Relaxed point defects in MnV2O6 (C2/m)

Each is one defect in a periodic cell, named by the atoms that it adds and removes. Nearby atoms may have rearranged, and its site needn't be the most stable one. Unless it was free, the lattice is the bulk crystal's, which may come from another functional.

One O vacancy (Mn12O71V24, net moment 62 μB), relaxed in r2SCAN+U:
107
Lattice="0 -10.5159 0 -7.2757 15.7738 6.22 -4.0988 0 -12.4156" pbc="T T T"
Mn -4.092 -7.018 -12.385
O -5.156 -3.45 -10.651
O -5.114 -7.069 -10.558
O -5.107 0.033 -10.529
O -7.087 -1.797 -9.703
O -7.105 1.785 -9.694
O -7.032 5.272 -9.696
V -4.363 -0.008 -8.951
O -3.774 -5.194 -8.893
O -3.658 -1.656 -8.738
O -3.658 -8.945 -8.595
V -4.102 -7.037 -8.439
V -3.998 -3.499 -8.353
V -8.719 1.787 -8.408
V -8.724 8.725 -8.403
V -8.704 5.264 -8.341
O -5.638 -3.458 -8.001
O -5.672 -0.045 -7.956
O -5.754 3.48 -8.047
O -3.154 -6.939 -6.931
O -3.186 -3.53 -6.877
O -7.923 1.73 -6.94
O -7.861 5.275 -6.889
O -7.902 8.767 -6.943
Mn -2.094 -5.301 -6.236
Mn -6.785 -0.002 -6.178
Mn -6.684 3.508 -6.238
Mn -11.348 5.266 -6.169
Mn -6.687 7.016 -6.237
O -5.602 -1.73 -5.501
O -5.607 1.723 -5.517
O -5.521 5.269 -5.52
O -10.227 14 -5.462
O -10.237 7.031 -5.421
O -10.247 10.524 -5.439
O -3.132 1.727 -4.565
O -3.127 -1.738 -4.548
O -7.733 3.468 -4.451
O -7.738 7.065 -4.457
O -3.082 -5.246 -4.395
O -7.807 10.507 -4.377
V -4.727 -1.74 -4.068
V -4.727 1.743 -4.083
V -9.344 3.507 -4.022
V -4.717 5.258 -4.047
V -9.331 7.014 -3.987
V -9.439 10.517 -3.964
O -9.599 5.256 -3.617
O -4.983 -3.492 -3.536
O -4.981 0.001 -3.537
O -4.973 3.494 -3.55
O -9.714 8.741 -3.473
O -9.667 12.301 -3.469
O -1.716 -7.014 -2.711
O -1.707 -3.509 -2.693
O -1.727 0.002 -2.741
O -6.382 1.758 -2.72
O -6.348 5.254 -2.742
O -6.378 8.766 -2.71
V -1.979 -5.263 -2.18
V -1.957 -1.752 -2.196
V -6.662 0.005 -2.211
V -1.953 1.753 -2.189
V -6.611 3.503 -2.214
V -6.609 7.012 -2.22
O -8.252 6.976 -1.851
O -3.598 -5.263 -1.774
O -3.592 -1.754 -1.84
O -3.588 1.756 -1.837
O -8.24 3.534 -1.793
O -8.28 10.533 -1.799
O -5.829 0.007 -0.753
O -5.785 3.502 -0.751
O -1.155 -8.781 -0.713
O -1.147 -5.274 -0.718
O -1.155 -1.719 -0.724
O -5.813 7.007 -0.745
Mn -4.686 -1.775 -0.056
Mn -9.31 7.229 -0.091
Mn -4.664 1.779 -0.048
Mn -4.636 5.251 0.018
Mn -9.197 13.839 0.014
O -3.574 -0.002 0.627
O -8.342 5.278 0.611
O -3.519 -3.523 0.71
O -8.129 8.825 0.721
O -8.141 12.162 0.729
O -3.479 3.527 0.753
O -5.852 5.254 1.686
O -5.706 1.778 1.771
O -5.703 8.736 1.781
V -7.473 5.264 2.064
V -2.678 -3.505 2.172
V -2.942 -0.004 2.165
V -2.663 3.511 2.232
V -7.322 8.771 2.195
V -7.319 12.242 2.202
O -7.657 7.002 2.65
O -7.68 14.025 2.617
O -7.562 10.509 2.739
O -4.399 -0.006 3.459
O -4.377 3.537 3.514
O -4.387 6.985 3.509
O -6.255 8.738 4.415
O -6.263 12.296 4.379
O -6.219 5.256 4.475
Mn -7.269 12.271 6.209
